Relaxed structures: Li2RaSiS4

In Li2RaSiS4, every Ra atom was replaced by Ca, Sr or Ba. Each began in the structure of Li2RaSiS4, and the atoms and the lattice relaxed within its symmetry.

Li2RaSiS4 (I-42m), relaxed in optB86b-vdW (VASP):
{"group": "I-42m", "cell": {"a": 6.644, "c": 8.19}, "sites": [["Li", "4d", 0, 0.5, 0.25], ["Ra", "2a", 0, 0, 0], ["S", "8i", 0.1858, 0.1858, 0.3475], ["Si", "2b", 0, 0, 0.5]]}

Li2RaSiS4 (I-42m), relaxed in r2SCAN+D4 (our DFT code):
{"group": "I-42m", "cell": {"a": 6.635, "c": 8.243}, "sites": [["Li", "4d", 0, 0.5, 0.25], ["Ra", "2a", 0, 0, 0], ["S", "8i", 0.1845, 0.1845, 0.3489], ["Si", "2b", 0, 0, 0.5]]}

Li2CaSiS4 (I-42m), relaxed in PBEsol (our DFT code):
{"group": "I-42m", "cell": {"a": 6.398, "c": 7.336}, "sites": [["Ca", "2a", 0, 0, 0], ["Li", "4d", 0, 0.5, 0.25], ["S", "8i", 0.194, 0.194, 0.3356], ["Si", "2b", 0, 0, 0.5]]}

Li2CaSiS4 (I-42m), relaxed in optB86b-vdW (VASP):
{"group": "I-42m", "cell": {"a": 6.443, "c": 7.356}, "sites": [["Ca", "2a", 0, 0, 0], ["Li", "4d", 0, 0.5, 0.25], ["S", "8i", 0.1939, 0.1939, 0.3363], ["Si", "2b", 0, 0, 0.5]]}

Li2SrSiS4 (I-42m), relaxed in PBEsol (our DFT code):
{"group": "I-42m", "cell": {"a": 6.458, "c": 7.616}, "sites": [["Li", "4d", 0, 0.5, 0.25], ["S", "8i", 0.1919, 0.1919, 0.3404], ["Si", "2b", 0, 0, 0.5], ["Sr", "2a", 0, 0, 0]]}

Li2SrSiS4 (I-42m), relaxed in optB86b-vdW (VASP):
{"group": "I-42m", "cell": {"a": 6.5, "c": 7.666}, "sites": [["Li", "4d", 0, 0.5, 0.25], ["S", "8i", 0.1917, 0.1917, 0.3415], ["Si", "2b", 0, 0, 0.5], ["Sr", "2a", 0, 0, 0]]}

Li2BaSiS4 (I-42m), relaxed in PBEsol (our DFT code):
{"group": "I-42m", "cell": {"a": 6.55, "c": 7.928}, "sites": [["Ba", "2a", 0, 0, 0], ["Li", "4d", 0, 0.5, 0.25], ["S", "8i", 0.1881, 0.1881, 0.3443], ["Si", "2b", 0, 0, 0.5]]}

Li2BaSiS4 (I-42m), relaxed in optB86b-vdW (VASP):
{"group": "I-42m", "cell": {"a": 6.59, "c": 7.977}, "sites": [["Ba", "2a", 0, 0, 0], ["Li", "4d", 0, 0.5, 0.25], ["S", "8i", 0.1881, 0.1881, 0.3453], ["Si", "2b", 0, 0, 0.5]]}

Li2BaSiS4 (I-42m), relaxed in r2SCAN+D4 (our DFT code):
{"group": "I-42m", "cell": {"a": 6.578, "c": 8.037}, "sites": [["Ba", "2a", 0, 0, 0], ["Li", "4d", 0, 0.5, 0.25], ["S", "8i", 0.1869, 0.1869, 0.3467], ["Si", "2b", 0, 0, 0.5]]}

Li2BaSiS4 (I-42m), held on the lattice of Li2RaSiS4, relaxed in r2SCAN (our DFT code):
{"group": "I-42m", "cell": {"a": 6.659, "c": 8.286}, "sites": [["Ba", "2a", 0, 0, 0], ["Li", "4d", 0, 0.5, 0.25], ["S", "8i", 0.1847, 0.1847, 0.3491], ["Si", "2b", 0, 0, 0.5]]}

Li2BaSiS4 (I-42m), held on the lattice of Li2RaSiS4, relaxed in PBEsol (our DFT code):
{"group": "I-42m", "cell": {"a": 6.606, "c": 8.137}, "sites": [["Ba", "2a", 0, 0, 0], ["Li", "4d", 0, 0.5, 0.25], ["S", "8i", 0.1865, 0.1865, 0.3463], ["Si", "2b", 0, 0, 0.5]]}

Li2BaSiS4 (I-42m), held on the lattice of Li2RaSiS4, relaxed in optB86b-vdW (VASP):
{"group": "I-42m", "cell": {"a": 6.644, "c": 8.191}, "sites": [["Ba", "2a", 0, 0, 0], ["Li", "4d", 0, 0.5, 0.25], ["S", "8i", 0.1865, 0.1865, 0.3471], ["Si", "2b", 0, 0, 0.5]]}
